Relaxed point defects in Cu2MgGeSe4 (I-42m)

Each is one defect in a periodic cell, named by the atoms that it adds and removes. Nearby atoms may have rearranged, and its site needn't be the most stable one. Unless it was free, the lattice is the bulk crystal's, which may come from another functional.

One Cu vacancy (Cu15Ge8Mg8Se32), relaxed in r2SCAN:
63
Lattice="-11.4397 0 0 0 -11.4397 0 17.1596 17.1596 11.0599" pbc="T T T"
Ge -2.857 -8.613 0.028
Ge -8.582 -8.547 0.028
Ge -8.604 -2.855 0.002
Ge -2.836 -2.865 0.002
Mg 0.043 -5.79 0.068
Mg -0.043 0.07 0.068
Se 1.486 -7.348 1.524
Se -4.215 -7.219 1.456
Se -7.248 -4.202 1.463
Se -1.512 -4.229 1.474
Se -4.192 -1.518 1.463
Se 1.512 -1.491 1.474
Se -7.224 1.499 1.456
Se -1.486 1.628 1.524
Cu 2.811 -5.75 2.706
Cu -2.811 0.03 2.706
Cu -2.83 -5.769 2.824
Cu -5.72 -2.86 2.765
Cu 0 -2.86 2.765
Cu 2.83 0.049 2.824
Cu -5.72 2.86 2.765
Se 1.232 1.374 4.006
Se -1.232 4.346 4.006
Se -4.378 -4.388 4.067
Se 1.361 -4.364 4.074
Se -1.361 -1.355 4.074
Se 4.378 -1.332 4.067
Se -4.351 1.348 4.056
Se 4.351 4.372 4.056
Ge 0.033 0.002 5.502
Ge 5.725 0.024 5.528
Mg 2.79 2.817 5.462
Mg -2.79 2.903 5.462
Ge -0.033 5.717 5.502
Ge 5.714 5.696 5.528
Mg 2.873 8.582 5.535
Mg 8.566 8.577 5.535
Se 10.093 1.338 6.972
Se 4.354 1.371 6.975
Se 7.086 4.349 6.975
Se 1.347 4.382 6.972
Se 4.384 7.06 7.001
Se 10.087 7.074 6.996
Se 1.353 10.085 6.996
Se 7.055 10.1 7.001
Cu 5.72 2.86 8.295
Cu 11.44 2.86 8.268
Cu 2.859 5.711 8.296
Cu 8.571 5.721 8.294
Cu 5.72 8.58 8.322
Cu 11.44 8.58 8.295
Cu 2.869 11.438 8.294
Cu 8.581 11.448 8.296
Se 4.23 4.226 9.614
Se 9.92 4.195 9.589
Se 7.242 7.233 9.618
Se 12.945 7.227 9.594
Se 4.198 9.927 9.618
Se 9.934 9.933 9.594
Se 7.209 12.933 9.614
Se 12.96 12.964 9.589
Mg 11.437 11.453 11.055
Mg 11.442 17.146 11.055
